Relaxed structures from a DFT study of gaseous Rh(OAc)3; name: tris(acetato)rhodium

They can include metastable forms and fragments. An ion may have rearranged or come apart. Learned potentials proposed many of the starting structures.

The neutral form of Rh(OAc)3 (6 C, 9 H, 6 O and 1 Rh atoms, singlet), relaxed in ωB97X-D3(BJ):
22
pbc="F F F"
Rh -0.018 0.008 -0.014
O 1.529 -0.965 -0.932
C 1.559 -0.064 -1.833
C 2.568 -0.084 -2.937
O 0.7 0.871 -1.722
H 2.836 -1.12 -3.183
H 3.472 0.437 -2.586
H 2.177 0.442 -3.817
O -0.217 -0.925 1.796
C 0.76 -0.244 2.251
C 1.273 -0.429 3.644
O 1.296 0.583 1.443
H 1.671 0.52 4.027
H 0.477 -0.813 4.294
H 2.093 -1.164 3.615
O -1.679 -0.547 -1.07
C -2.363 0.335 -0.454
C -3.828 0.509 -0.697
O -1.734 1.038 0.403
H -4.13 1.539 -0.465
H -4.373 -0.176 -0.029
H -4.073 0.251 -1.735

The cation of Rh(OAc)3 (6 C, 9 H, 6 O and 1 Rh atoms, charge +1, doublet), relaxed in ωB97X-D3(BJ):
22
pbc="F F F"
Rh -0.014 -0.014 -0.005
O -1.143 -0.35 -1.613
C -0.612 -1.508 -1.777
C -0.955 -2.418 -2.893
O 0.271 -1.78 -0.884
H -1.987 -2.239 -3.223
H -0.273 -2.196 -3.73
H -0.806 -3.462 -2.586
O 1.428 0.123 1.364
C 2.293 0.423 0.462
C 3.711 0.726 0.757
O 1.787 0.46 -0.719
H 3.785 1.802 0.986
H 4.335 0.507 -0.119
H 4.04 0.158 1.637
O -0.721 1.673 0.784
C -1.718 1.046 1.3
C -2.75 1.697 2.137
O -1.704 -0.211 1.035
H -2.396 1.68 3.181
H -3.694 1.14 2.076
H -2.878 2.743 1.829

The anion of Rh(OAc)3 (6 C, 9 H, 6 O and 1 Rh atoms, charge -1, doublet), relaxed in ωB97X-D3(BJ):
22
pbc="F F F"
Rh -0.282 -0.219 -0.169
O -0.193 1.595 0.751
C -0.125 2.46 -0.197
C 0.028 3.909 0.245
O -0.152 2.165 -1.402
H -0.368 4.587 -0.523
H 1.102 4.12 0.376
H -0.474 4.08 1.209
O 1.735 -0.341 0.082
C 1.906 -1.021 1.159
C 3.353 -1.187 1.604
O 0.978 -1.499 1.828
H 3.46 -2.083 2.231
H 3.637 -0.305 2.201
H 4.026 -1.239 0.735
O -0.845 -2.015 -1.192
C -2.056 -1.645 -1.149
C -3.143 -2.536 -1.705
O -2.353 -0.536 -0.61
H -3.483 -3.214 -0.906
H -3.999 -1.932 -2.037
H -2.751 -3.144 -2.532
